Relaxed point defects in Cu2BeGeSe4 (I-4)

Each is one defect in a periodic cell, named by the atoms that it adds and removes. Nearby atoms may have rearranged, and its site needn't be the most stable one. Unless it was free, the lattice is the bulk crystal's, which may come from another functional.

One Se vacancy (Be6Cu12Ge6Se23, charge -2), loosely relaxed in r2SCAN:
47
Lattice="2.7512 -8.2535 -5.3507 2.7512 8.2535 -5.3507 8.2535 -2.7512 5.3507" pbc="T T T"
Cu 5.505 -2.788 -8.016
Cu 5.073 3.016 -7.681
Be 8.598 -0.241 -7.603
Se 6.888 -1.253 -6.808
Se 4.119 -4.205 -6.705
Se 3.983 1.239 -6.716
Cu 8.322 -2.67 -5.485
Cu 2.801 -2.738 -5.366
Ge 5.502 0.007 -5.285
Cu 2.766 2.82 -5.33
Cu 8.206 2.814 -5.315
Ge 5.332 -5.799 -5.103
Se 6.955 -4.088 -4.175
Se 9.689 -1.419 -3.955
Se 12.276 -4.078 -3.885
Se 4.228 -1.48 -3.901
Se 6.812 1.484 -3.927
Se 4.209 4.101 -3.944
Be 5.608 -2.989 -2.856
Cu 8.252 -5.498 -2.751
Be 10.927 -2.781 -2.677
Be 5.42 2.76 -2.686
Cu 2.773 0.007 -2.644
Cu 8.207 -0.006 -2.649
Se 4.52 -4.694 -2.014
Se 6.748 -1.517 -1.459
Se 6.87 4.094 -1.5
Se 9.756 -9.465 -1.364
Se 9.661 -4.084 -1.394
Se 1.275 -1.398 -1.398
Se 4.223 1.461 -1.426
Se 9.679 1.474 -1.42
Se 6.884 -6.889 -1.31
Ge 3.007 -2.897 -0.181
Cu 10.661 5.261 -0.242
Ge 8.242 -2.696 -0.015
Cu 5.54 0.029 -0.045
Ge 8.221 2.771 -0.015
Ge 8.319 -8.19 0.076
Se 6.843 -4.071 1.38
Se 9.586 -1.286 1.41
Se 4.012 -1.105 1.431
Se 6.96 1.299 1.388
Se 9.525 -6.645 1.459
Be 8.171 -5.339 2.692
Cu 5.478 -2.531 2.672
Be 8.347 0.09 2.695

One Se vacancy (Be6Cu12Ge6Se23, charge -1, atomic moments summing to 0.7 μB), relaxed in r2SCAN:
47
Lattice="2.7512 -8.2535 -5.3507 2.7512 8.2535 -5.3507 8.2535 -2.7512 5.3507" pbc="T T T"
Cu 5.506 -2.8 -8.03
Cu 5.191 2.986 -7.79
Be 8.557 -0.288 -7.695
Se 6.919 -1.318 -6.791
Se 4.053 1.254 -6.782
Se 4.118 -4.224 -6.733
Cu 2.816 -2.747 -5.397
Cu 8.271 -2.747 -5.383
Cu 2.786 2.757 -5.377
Ge 5.533 0.016 -5.32
Cu 8.253 2.748 -5.328
Ge 5.245 -5.801 -5.108
Se 6.802 -4.093 -4.078
Se 4.216 -1.439 -3.951
Se 9.69 -1.433 -3.956
Se 12.301 -4.089 -3.901
Se 6.827 1.469 -3.917
Se 4.181 4.027 -3.924
Cu 8.225 -5.473 -2.766
Be 5.575 -2.829 -2.782
Be 10.956 -2.78 -2.698
Cu 8.257 0.005 -2.655
Cu 2.809 0.05 -2.684
Be 5.452 2.736 -2.634
Se 4.31 -4.21 -1.57
Se 6.852 4.085 -1.455
Se 9.748 -9.49 -1.413
Se 6.821 -6.902 -1.403
Se 9.681 -4.089 -1.426
Se 6.8 -1.462 -1.439
Se 1.291 -1.346 -1.445
Se 4.181 1.477 -1.365
Se 9.722 1.467 -1.427
Cu 10.672 5.277 -0.242
Ge 2.799 -2.798 -0.058
Cu 5.555 0.049 -0.054
Ge 8.288 -8.211 0.023
Ge 8.269 -2.722 -0.028
Ge 8.246 2.752 -0.019
Se 9.559 -6.69 1.395
Se 6.911 -4.136 1.373
Se 9.591 -1.288 1.385
Se 4.101 -1.21 1.402
Se 6.957 1.318 1.394
Be 8.231 -5.395 2.667
Cu 5.527 -2.655 2.674
Be 8.334 0.075 2.668

One Be vacancy (Be5Cu12Ge6Se24, charge -2), relaxed in r2SCAN:
47
Lattice="2.7512 -8.2535 -5.3507 2.7512 8.2535 -5.3507 8.2535 -2.7512 5.3507" pbc="T T T"
Cu 5.534 -2.814 -8.094
Be 8.239 -0.034 -8.032
Cu 5.483 2.776 -7.981
Se 6.971 -1.383 -6.775
Se 4.064 -4.2 -6.75
Se 4.081 1.284 -6.723
Ge 5.508 -5.583 -5.371
Cu 8.335 -2.823 -5.361
Cu 13.751 -2.75 -5.346
Ge 5.608 -0.011 -5.34
Cu 8.21 2.683 -5.307
Cu 2.798 2.828 -5.325
Ge 5.421 5.502 -5.341
Se 6.784 -4.074 -3.951
Se 4.196 -1.431 -3.962
Se 4.153 -6.945 -3.899
Se 12.344 -4.059 -3.905
Se 9.713 -1.455 -3.939
Se 6.748 1.435 -3.911
Se 4.277 4.051 -3.931
Cu 8.253 0.029 -2.75
Cu 8.246 -5.509 -2.697
Be 5.484 -2.752 -2.688
Be 11.035 -2.751 -2.659
Be 10.972 2.769 -2.68
Cu 2.798 0.045 -2.637
Cu 8.2 5.492 -2.603
Se 1.298 -1.403 -1.454
Se 9.697 -9.551 -1.424
Se 6.805 -6.95 -1.413
Se 9.683 -4.06 -1.414
Se 4.186 -4.035 -1.389
Se 6.818 -1.423 -1.428
Se 9.695 1.449 -1.411
Se 4.2 1.517 -1.433
Se 6.813 3.976 -1.438
Ge 8.252 -8.256 -0.006
Cu 11.001 -5.508 0.005
Ge 8.239 -2.734 0.001
Cu 5.435 0.032 -0.031
Ge 8.255 2.825 -0.027
Se 9.548 -6.803 1.417
Se 6.905 -4.176 1.4
Se 4.05 -1.31 1.394
Se 9.579 -1.291 1.397
Se 6.956 1.321 1.375
Be 8.26 0.026 2.654

One Be vacancy (Be5Cu12Ge6Se24, charge -1, atomic moments summing to 0.8 μB), relaxed in r2SCAN:
47
Lattice="2.7512 -8.2535 -5.3507 2.7512 8.2535 -5.3507 8.2535 -2.7512 5.3507" pbc="T T T"
Cu 5.524 -2.815 -8.065
Be 8.238 -0.024 -8.026
Cu 5.486 2.773 -7.997
Se 6.967 -1.368 -6.774
Se 4.062 -4.204 -6.743
Se 4.078 1.297 -6.735
Ge 5.512 -5.583 -5.362
Cu 8.332 -2.817 -5.386
Cu 2.751 -2.753 -5.345
Cu 13.747 -2.756 -5.347
Ge 5.588 -0.003 -5.341
Cu 8.204 2.676 -5.314
Cu 2.787 2.812 -5.329
Ge 5.444 5.501 -5.348
Se 6.793 -4.068 -3.959
Se 9.709 -1.457 -3.953
Se 4.196 -1.423 -3.961
Se 4.156 -6.947 -3.907
Se 12.35 -4.06 -3.9
Se 6.767 1.437 -3.91
Se 4.246 4.057 -3.947
Cu 8.24 -5.515 -2.707
Be 5.488 -2.752 -2.688
Cu 8.262 0.02 -2.726
Be 10.979 2.772 -2.674
Be 11.027 -2.754 -2.65
Cu 2.793 0.051 -2.627
Cu 8.202 5.491 -2.616
Se 9.694 -9.558 -1.418
Se 6.808 -6.945 -1.412
Se 9.684 -4.072 -1.42
Se 4.193 -4.049 -1.397
Se 1.302 -1.403 -1.446
Se 6.814 -1.423 -1.426
Se 4.204 1.522 -1.434
Se 9.695 1.451 -1.405
Se 6.824 3.978 -1.442
Ge 8.258 -8.246 -0.003
Ge 8.246 -2.74 -0.002
Cu 5.43 0.024 -0.036
Ge 8.253 2.829 -0.012
Se 9.555 -6.797 1.418
Se 6.908 -4.175 1.395
Se 4.05 -1.311 1.4
Se 9.575 -1.295 1.405
Se 6.953 1.319 1.371
Be 8.251 0.024 2.668

One Ge vacancy (Be6Cu12Ge5Se24, charge -4), loosely relaxed in r2SCAN:
47
Lattice="2.7512 -8.2535 -5.3507 2.7512 8.2535 -5.3507 8.2535 -2.7512 5.3507" pbc="T T T"
Cu 5.507 0 -10.657
Cu 5.601 -2.687 -8.001
Be 8.239 -0.143 -8.01
Cu 5.395 2.698 -7.978
Se 4.082 -4.171 -6.776
Se 6.917 -1.197 -6.762
Se 4.086 1.2 -6.733
Ge 5.518 -5.525 -5.367
Cu 8.15 -2.66 -5.416
Cu 2.829 2.652 -5.409
Ge 5.517 5.448 -5.362
Cu 2.824 -2.703 -5.262
Ge 10.959 0.011 -5.328
Cu 8.167 2.655 -5.226
Se 4.303 -1.409 -3.983
Se 9.619 -1.423 -3.964
Se 6.683 1.367 -3.963
Se 4.197 4.047 -3.954
Se 4.207 -6.933 -3.915
Se 6.799 -4.061 -3.944
Se 12.293 -4.037 -3.895
Cu 8.247 -5.488 -2.655
Be 5.356 -2.749 -2.734
Cu 2.816 -0.114 -2.711
Cu 8.203 0.103 -2.712
Be 5.628 2.73 -2.742
Be 10.999 2.729 -2.669
Cu 8.255 5.489 -2.664
Be 10.997 -2.594 -2.633
Se 6.829 -1.465 -1.461
Se 4.198 1.445 -1.465
Se 9.701 -9.552 -1.401
Se 6.797 -6.95 -1.417
Se 4.192 -4.135 -1.393
Se 9.707 -4.05 -1.398
Se 1.299 -1.456 -1.384
Se 9.721 1.422 -1.374
Se 6.781 4.106 -1.365
Cu 5.541 0.011 -0.065
Ge 8.246 -2.746 -0.001
Ge 8.287 2.805 -0.027
Se 4.115 -1.317 1.341
Se 9.567 -6.792 1.385
Se 6.928 -4.231 1.411
Se 9.582 -1.32 1.436
Se 6.956 1.33 1.384
Be 8.276 0.013 2.666

One Ge vacancy (Be6Cu12Ge5Se24, charge -3, atomic moments summing to 0.8 μB), relaxed in r2SCAN:
47
Lattice="2.7512 -8.2535 -5.3507 2.7512 8.2535 -5.3507 8.2535 -2.7512 5.3507" pbc="T T T"
Cu 5.507 0.002 -10.67
Cu 5.601 -2.722 -8.021
Be 8.224 -0.104 -8.02
Cu 5.403 2.724 -7.996
Se 4.081 -4.179 -6.768
Se 6.906 -1.234 -6.785
Se 4.105 1.232 -6.756
Ge 5.534 -5.52 -5.373
Cu 8.146 -2.662 -5.396
Cu 2.823 2.665 -5.407
Ge 5.518 5.466 -5.361
Cu 2.829 -2.7 -5.259
Ge 10.965 0.008 -5.331
Cu 8.167 2.66 -5.231
Se 4.313 -1.395 -4.004
Se 6.686 1.379 -3.968
Se 4.212 4.034 -3.955
Se 4.202 -6.92 -3.934
Se 6.795 -4.058 -3.933
Se 12.307 -4.052 -3.908
Se 9.629 -1.419 -3.942
Cu 8.241 -5.486 -2.654
Be 5.347 -2.74 -2.732
Cu 2.823 -0.122 -2.717
Cu 8.179 0.09 -2.706
Be 5.633 2.728 -2.718
Be 10.999 2.735 -2.669
Cu 8.252 5.484 -2.664
Be 11.013 -2.64 -2.633
Se 4.199 1.438 -1.462
Se 9.695 -9.555 -1.405
Se 6.795 -6.948 -1.411
Se 4.192 -4.122 -1.385
Se 9.71 -4.057 -1.395
Se 1.301 -1.453 -1.388
Se 6.816 -1.469 -1.449
Se 9.709 1.413 -1.387
Se 6.786 4.111 -1.35
Cu 5.533 0.01 -0.051
Ge 8.249 -2.746 0
Ge 8.277 2.788 -0.009
Se 9.568 -6.786 1.382
Se 6.927 -4.223 1.406
Se 4.104 -1.312 1.362
Se 9.589 -1.326 1.437
Se 6.95 1.326 1.396
Be 8.278 0.007 2.671

One interstitial Se atom (Be6Cu12Ge6Se25, charge -2), loosely relaxed in r2SCAN:
49
Lattice="2.7512 -8.2535 -5.3507 2.7512 8.2535 -5.3507 8.2535 -2.7512 5.3507" pbc="T T T"
Cu 5.542 2.734 -7.993
Cu 5.651 -2.69 -7.796
Se 4.07 -4.248 -6.778
Se 7.144 -1.336 -6.605
Se 4.102 1.412 -6.613
Cu 2.822 -2.742 -5.387
Ge 5.589 0.017 -5.36
Ge 5.513 -5.479 -5.322
Cu 8.423 -2.913 -5.259
Ge 11.052 -0.069 -5.301
Cu 8.188 2.825 -5.208
Se 4.231 -1.418 -3.968
Se 4.079 4.167 -3.981
Se 4.284 -6.944 -3.873
Se 6.856 -4.07 -3.894
Se 9.8 -1.53 -3.897
Se 6.748 1.483 -3.877
Se 10.918 -5.56 -3.846
Se 12.688 -3.814 -3.701
Se 9.121 -7.383 -3.414
Cu 8.324 -0.014 -2.76
Cu 2.754 0.054 -2.763
Be 5.381 2.911 -2.751
Be 5.521 -2.753 -2.694
Be 5.589 -8.28 -2.629
Be 11.218 -2.678 -2.611
Cu 8.045 -5.442 -2.368
Se 9.876 1.415 -1.605
Se 6.779 4.111 -1.596
Se 6.868 -1.467 -1.474
Se 1.39 -1.441 -1.489
Se 4.148 1.511 -1.476
Se 4.223 -4.054 -1.393
Se 9.743 -4.02 -1.413
Se 9.716 -9.77 -1.248
Se 6.698 -6.981 -1.167
Ge 7.594 1.928 -0.679
Cu 5.738 0.238 -0.246
Ge 2.767 -2.721 0.009
Ge 8.302 -2.728 -0.012
Cu 0.218 -0.047 0.006
Cu 10.926 0.071 0.031
Se 9.682 -6.832 1.348
Se 4.122 -1.23 1.292
Se 6.999 -4.15 1.414
Se 9.491 -1.221 1.426
Be 8.348 -5.522 2.569
Cu 5.499 -2.687 2.595
Be 8.068 -0.127 2.79

One interstitial Se atom (Be6Cu12Ge6Se25, charge -1, atomic moments summing to 0.8 μB), loosely relaxed in r2SCAN:
49
Lattice="2.7512 -8.2535 -5.3507 2.7512 8.2535 -5.3507 8.2535 -2.7512 5.3507" pbc="T T T"
Cu 5.533 2.737 -7.994
Cu 5.646 -2.697 -7.808
Se 4.086 -4.268 -6.766
Se 7.129 -1.322 -6.614
Se 4.106 1.416 -6.604
Cu 2.822 -2.765 -5.393
Ge 5.576 0.006 -5.352
Ge 5.531 -5.5 -5.313
Cu 8.414 -2.88 -5.285
Ge 11.039 -0.071 -5.28
Cu 8.221 2.805 -5.236
Se 4.225 -1.43 -3.967
Se 4.083 4.168 -3.983
Se 4.276 -6.944 -3.875
Se 6.865 -4.077 -3.903
Se 9.767 -1.513 -3.88
Se 6.759 1.48 -3.905
Se 10.986 -5.503 -3.835
Se 12.692 -3.771 -3.674
Se 9.158 -7.386 -3.445
Cu 2.752 0.047 -2.768
Be 5.374 2.877 -2.781
Be 5.51 -2.769 -2.701
Cu 8.267 0.003 -2.719
Be 5.586 -8.284 -2.649
Be 11.195 -2.651 -2.589
Cu 8.071 -5.451 -2.389
Se 9.825 1.409 -1.572
Se 6.763 4.085 -1.607
Se 6.859 -1.496 -1.465
Se 1.379 -1.446 -1.49
Se 4.165 1.488 -1.485
Se 4.224 -4.069 -1.398
Se 9.745 -4.016 -1.395
Se 9.69 -9.769 -1.243
Se 6.729 -6.993 -1.2
Ge 7.649 2.024 -0.619
Cu 5.839 0.312 -0.276
Ge 2.761 -2.74 -0.012
Ge 8.294 -2.742 0.005
Cu 0.221 -0.042 0.001
Cu 10.92 0.065 0.044
Se 4.108 -1.241 1.272
Se 9.655 -6.829 1.369
Se 6.982 -4.153 1.418
Se 9.493 -1.24 1.427
Be 8.318 -5.511 2.579
Cu 5.471 -2.686 2.59
Be 8.089 -0.154 2.803

One interstitial Be atom (Be7Cu12Ge6Se24, charge +2), loosely relaxed in r2SCAN:
49
Lattice="2.7512 -8.2535 -5.3507 2.7512 8.2535 -5.3507 8.2535 -2.7512 5.3507" pbc="T T T"
Cu 5.529 -2.723 -8.007
Se 4.115 -4.201 -6.766
Se 6.95 -1.276 -6.756
Se 4.075 1.36 -6.717
Cu 2.793 -8.207 -5.33
Ge 5.536 -5.508 -5.345
Cu 2.799 -2.806 -5.34
Cu 8.27 -2.665 -5.321
Ge 5.526 0.024 -5.342
Cu 8.26 2.699 -5.338
Se 6.848 -4.033 -3.964
Se 4.196 -1.431 -3.967
Se 4.211 -6.907 -3.927
Se 12.374 -3.973 -3.881
Se 9.692 -1.383 -3.892
Se 6.826 1.44 -3.899
Se 4.201 4.105 -3.95
Be 5.455 -2.79 -2.769
Be 5.507 -8.237 -2.687
Be 11.033 -2.675 -2.656
Be 5.503 2.778 -2.699
Cu 2.782 -5.486 -2.634
Cu 8.183 -5.423 -2.593
Cu 2.842 -0.052 -2.608
Cu 8.248 0.025 -2.549
Se 9.685 -9.563 -1.384
Se 6.834 -6.946 -1.415
Se 4.242 -4.054 -1.398
Se 9.793 -4.125 -1.44
Se 1.302 -1.418 -1.409
Se 4.222 1.454 -1.427
Se 6.778 4.158 -1.427
Se 6.874 -1.502 -1.331
Se 9.653 1.527 -1.321
Be 8.303 0.005 -0.104
Ge 8.26 -8.23 0.019
Ge 8.277 -2.978 0
Ge 2.782 -2.733 -0.024
Cu 5.497 -0.003 -0.002
Cu 10.97 0.029 0.028
Ge 8.248 2.999 0.022
Se 7.042 1.303 1.331
Se 9.603 -6.822 1.421
Se 4.067 -1.295 1.411
Se 9.492 -1.327 1.362
Se 6.903 -4.255 1.453
Be 8.345 -5.483 2.612
Cu 5.512 -2.723 2.667
Be 8.255 -0.002 2.784

One interstitial Be atom (Be7Cu12Ge6Se24, charge +1, atomic moments summing to 0.7 μB), loosely relaxed in r2SCAN:
49
Lattice="2.7512 -8.2535 -5.3507 2.7512 8.2535 -5.3507 8.2535 -2.7512 5.3507" pbc="T T T"
Cu 5.542 -2.71 -8.01
Se 4.121 -4.16 -6.743
Se 6.951 -1.261 -6.745
Se 4.065 1.356 -6.726
Ge 5.531 -5.487 -5.348
Cu 2.781 -2.775 -5.337
Cu 8.249 -2.658 -5.296
Ge 5.508 0.034 -5.337
Cu 8.262 2.708 -5.337
Cu 2.743 2.762 -5.272
Se 4.175 -1.417 -3.964
Se 4.205 -6.901 -3.938
Se 6.821 -4.015 -3.948
Se 12.434 -3.964 -3.938
Se 9.704 -1.384 -3.894
Se 6.816 1.446 -3.909
Se 4.218 4.113 -3.941
Be 5.504 -8.219 -2.681
Cu 8.198 -5.454 -2.672
Be 5.46 -2.739 -2.738
Be 11.07 -2.719 -2.701
Be 5.507 2.778 -2.689
Cu 2.776 -5.478 -2.634
Cu 2.814 -0.023 -2.616
Cu 8.235 0.018 -2.555
Cu 8.237 5.544 -2.625
Se 9.885 -4.219 -1.597
Se 9.697 -9.528 -1.399
Se 6.84 -6.927 -1.422
Se 4.244 -4.043 -1.396
Se 1.31 -1.444 -1.425
Se 4.214 1.464 -1.415
Se 6.746 4.15 -1.393
Se 6.843 -1.475 -1.34
Se 9.659 1.473 -1.3
Be 8.285 -0.068 -0.093
Ge 8.263 -8.222 0.017
Ge 8.302 -3.09 -0.006
Ge 2.791 -2.722 -0.014
Cu 5.486 -0.004 -0.007
Cu 0.068 0.061 -0.037
Ge 8.269 2.986 0.011
Se 7.06 1.294 1.308
Se 9.592 -6.803 1.425
Se 4.067 -1.28 1.429
Se 9.496 -1.277 1.412
Se 6.82 -4.315 1.565
Be 8.283 -5.516 2.642
Be 8.296 0.037 2.773

One interstitial Ge atom (Be6Cu12Ge7Se24, charge +2), relaxed in r2SCAN:
49
Lattice="2.7512 -8.2535 -5.3507 2.7512 8.2535 -5.3507 8.2535 -2.7512 5.3507" pbc="T T T"
Cu 5.504 -2.649 -7.932
Se 4.118 1.266 -6.823
Se 6.981 -1.293 -6.738
Se 3.992 -4.216 -6.622
Ge 10.971 -0.014 -5.367
Cu 2.847 2.583 -5.392
Cu 8.225 2.726 -5.376
Ge 5.545 -5.543 -5.306
Cu 8.257 -2.772 -5.339
Ge 5.506 -0.019 -5.343
Se 4.175 -6.953 -3.955
Se 12.272 -3.988 -3.981
Se 9.676 -1.455 -3.955
Se 4.179 -1.443 -3.951
Se 6.812 1.425 -3.954
Se 4.288 4.053 -3.965
Se 6.82 -4.055 -3.941
Be 5.493 -8.253 -2.711
Cu 2.76 -5.485 -2.713
Cu 8.203 -5.506 -2.657
Be 5.483 -2.763 -2.706
Be 10.96 -2.737 -2.673
Cu 2.77 -0.034 -2.662
Cu 8.237 -0.034 -2.703
Be 5.521 2.673 -2.659
Se 9.672 1.435 -1.516
Se 6.759 4.102 -1.48
Se 9.637 -9.62 -1.413
Se 6.789 -6.961 -1.425
Se 4.189 -4.077 -1.444
Se 9.675 -4.079 -1.441
Se 1.279 -1.444 -1.447
Se 6.786 -1.447 -1.442
Se 4.177 1.423 -1.426
Ge 8.183 -2.814 -0.082
Ge 2.783 -2.704 -0.097
Ge 8.154 2.801 -0.08
Cu 0.01 -0.002 -0.01
Cu 5.481 -0.037 -0.025
Cu 10.934 -5.438 0.051
Se 9.55 -6.834 1.382
Se 6.907 -4.219 1.364
Se 9.509 -1.429 1.414
Se 4.04 -1.316 1.387
Se 6.829 1.325 1.383
Ge 9.877 1.305 1.353
Be 8.26 -5.499 2.591
Cu 5.484 -2.764 2.604
Be 8.132 -0.045 2.712

One interstitial Ge atom (Be6Cu12Ge7Se24, charge +1, atomic moments summing to 0.8 μB), loosely relaxed in r2SCAN:
49
Lattice="2.7512 -8.2535 -5.3507 2.7512 8.2535 -5.3507 8.2535 -2.7512 5.3507" pbc="T T T"
Cu 5.497 -2.632 -7.972
Se 4.125 1.31 -6.776
Se 3.994 -4.23 -6.661
Se 6.977 -1.3 -6.726
Ge 10.982 -0.026 -5.368
Cu 2.795 2.641 -5.424
Cu 8.22 2.747 -5.356
Ge 5.543 -5.527 -5.319
Cu 8.259 -2.778 -5.338
Ge 5.512 -0.006 -5.337
Se 4.205 -6.95 -3.954
Se 9.692 -1.469 -3.966
Se 4.175 -1.438 -3.955
Se 4.264 4.051 -3.957
Se 6.819 -4.052 -3.938
Se 12.343 -3.873 -3.911
Se 6.813 1.433 -3.938
Be 5.503 -8.263 -2.7
Cu 2.772 -5.495 -2.721
Be 5.479 -2.764 -2.708
Cu 8.23 -0.061 -2.726
Cu 2.753 -0.026 -2.666
Be 5.51 2.688 -2.657
Cu 8.222 5.47 -2.726
Cu 8.176 -5.502 -2.62
Be 11.003 -2.695 -2.65
Se 9.755 1.358 -1.609
Se 9.689 -4.069 -1.453
Se 6.737 4.089 -1.478
Se 9.641 -9.638 -1.41
Se 6.765 -6.968 -1.387
Se 4.188 -4.074 -1.438
Se 1.28 -1.454 -1.449
Se 6.788 -1.462 -1.445
Se 4.175 1.421 -1.426
Ge 8.191 -2.826 -0.068
Ge 2.771 -2.712 -0.075
Cu 10.96 -5.441 0.017
Cu 5.466 -0.062 -0.046
Cu 0.043 0.024 -0.025
Ge 8.158 2.781 -0.019
Se 9.597 -6.842 1.34
Ge 9.809 1.374 1.276
Se 6.918 -4.232 1.387
Se 9.496 -1.42 1.405
Se 4.046 -1.322 1.389
Se 6.724 1.247 1.456
Be 8.295 -5.545 2.579
Be 8.092 -0.047 2.69

Se in place of one Cu atom (Be6Cu11Ge6Se25, charge +3), loosely relaxed in r2SCAN:
48
Lattice="2.7512 -8.2535 -5.3507 2.7512 8.2535 -5.3507 8.2535 -2.7512 5.3507" pbc="T T T"
Se 5.529 0.02 -10.597
Cu 5.54 -2.795 -8.021
Be 8.269 -0.049 -7.955
Cu 5.479 2.786 -7.978
Se 4.039 -4.183 -6.775
Se 6.929 -1.33 -6.754
Se 4.064 1.308 -6.761
Ge 5.58 -5.415 -5.446
Ge 5.504 0.001 -5.352
Cu 8.263 -2.756 -5.349
Cu 2.756 -2.749 -5.343
Ge 10.923 0.053 -5.303
Cu 8.241 2.753 -5.297
Ge 5.567 5.434 -5.292
Se 4.198 -1.455 -3.963
Se 4.183 4.034 -3.957
Se 6.833 -4.056 -3.931
Se 9.672 -1.452 -3.935
Se 6.817 1.422 -3.938
Se 4.28 -6.795 -3.837
Se 12.187 -4.226 -3.804
Cu 8.237 -5.485 -2.657
Be 5.511 -2.732 -2.682
Cu 2.799 0.02 -2.727
Cu 8.253 -0.006 -2.668
Be 5.502 2.729 -2.709
Be 10.971 2.73 -2.725
Cu 8.184 5.496 -2.718
Be 10.953 -2.714 -2.621
Se 9.525 -9.448 -1.551
Se 1.495 -1.537 -1.52
Se 6.791 -6.901 -1.407
Se 4.22 -4.071 -1.409
Se 9.683 -4.076 -1.39
Se 6.813 -1.435 -1.408
Se 4.212 1.429 -1.422
Se 9.72 1.421 -1.432
Se 6.783 4.058 -1.436
Ge 8.2 2.679 -0.102
Ge 8.251 -2.739 -0.004
Cu 5.51 -0.005 -0.004
Cu 11 -0.012 -0.007
Se 9.577 -6.818 1.398
Se 6.942 -4.171 1.415
Se 4.048 -1.275 1.401
Se 9.571 -1.306 1.402
Se 6.907 1.332 1.41
Be 8.288 0.033 2.596

Se in place of one Cu atom (Be6Cu11Ge6Se25, charge +1), loosely relaxed in r2SCAN:
48
Lattice="2.7512 -8.2535 -5.3507 2.7512 8.2535 -5.3507 8.2535 -2.7512 5.3507" pbc="T T T"
Se 5.056 2.279 -8.477
Cu 5.497 -2.767 -8.021
Be 8.341 -0.067 -7.964
Se 6.94 -1.33 -6.769
Se 4.07 -4.194 -6.722
Se 3.853 1.173 -6.649
Ge 5.575 -5.471 -5.355
Ge 10.973 -0.017 -5.374
Cu 8.243 -2.753 -5.338
Cu 2.802 -2.707 -5.332
Ge 5.595 -0.011 -5.299
Cu 2.729 2.815 -5.295
Se 4.407 -7.208 -4.125
Se 6.856 1.506 -3.953
Se 4.224 4.099 -3.954
Se 12.299 -4.083 -3.93
Se 6.834 -4.045 -3.898
Se 4.228 -1.404 -3.918
Se 9.664 -1.429 -3.937
Cu 8.224 -5.536 -2.659
Be 10.898 -2.845 -2.726
Cu 2.798 0.032 -2.655
Cu 8.277 0.064 -2.693
Be 5.518 2.786 -2.688
Be 5.553 -2.698 -2.617
Be 10.948 2.843 -2.592
Cu 8.269 5.516 -2.635
Se 9.718 -9.553 -1.399
Se 6.778 -6.943 -1.394
Se 9.652 -4.101 -1.385
Se 4.26 -3.961 -1.392
Se 1.367 -1.445 -1.436
Se 6.882 -1.382 -1.404
Se 4.245 1.466 -1.41
Se 9.689 1.476 -1.391
Se 6.817 4.079 -1.392
Cu 10.964 5.398 -0.067
Cu 5.518 -5.423 -0.012
Ge 2.825 -2.731 -0.008
Ge 8.262 -2.722 0.021
Cu 5.525 -0.001 0
Ge 8.224 2.748 0.021
Se 9.417 -6.621 1.328
Se 6.934 -4.147 1.428
Se 4.128 -1.314 1.429
Se 9.589 -1.299 1.437
Se 6.936 1.307 1.432
Be 8.264 0.011 2.682

Se in place of one Be atom (Be5Cu12Ge6Se25, charge +2), relaxed in r2SCAN:
48
Lattice="2.7512 -8.2535 -5.3507 2.7512 8.2535 -5.3507 8.2535 -2.7512 5.3507" pbc="T T T"
Cu 5.499 0.008 -10.667
Cu 5.489 -2.727 -7.984
Be 8.239 0.001 -8.03
Cu 5.46 2.768 -7.996
Se 6.988 -1.36 -6.771
Se 4.057 1.308 -6.752
Se 4.075 -4.194 -6.75
Ge 5.473 -0.085 -5.426
Ge 5.425 -5.499 -5.266
Cu 2.758 -2.753 -5.336
Cu 8.236 -2.739 -5.266
Se 7.048 1.277 -4.163
Se 3.956 4.238 -4.185
Se 4.134 -6.946 -3.878
Se 6.805 -4.077 -3.915
Se 12.345 -4.038 -3.897
Se 9.731 -1.451 -3.934
Se 4.187 -1.434 -3.932
Cu 8.26 -5.492 -2.658
Be 11.004 -2.764 -2.65
Be 5.5 -2.749 -2.683
Cu 8.29 -0.058 -2.674
Cu 2.697 -0.001 -2.706
Se 5.52 2.707 -2.738
Se 9.653 1.471 -1.467
Se 9.73 -9.55 -1.395
Se 6.846 -6.97 -1.442
Se 4.18 -4.054 -1.426
Se 9.702 -4.076 -1.405
Se 1.256 -1.397 -1.445
Se 6.818 -1.445 -1.418
Se 4.032 1.198 -1.179
Se 6.982 4.262 -1.229
Cu 5.579 -5.475 -0.096
Ge 2.755 -2.674 -0.096
Cu 10.899 -0.011 -0.084
Ge 8.279 -8.247 0.001
Ge 8.273 -2.75 -0.024
Cu 5.557 -0.102 0.105
Ge 8.327 2.737 0.075
Se 9.566 -6.803 1.413
Se 6.943 -4.174 1.372
Se 4.03 -1.351 1.448
Se 9.547 -1.292 1.395
Se 6.942 1.328 1.427
Be 8.242 -5.485 2.626
Cu 5.576 -2.715 2.667
Be 8.255 0.012 2.674
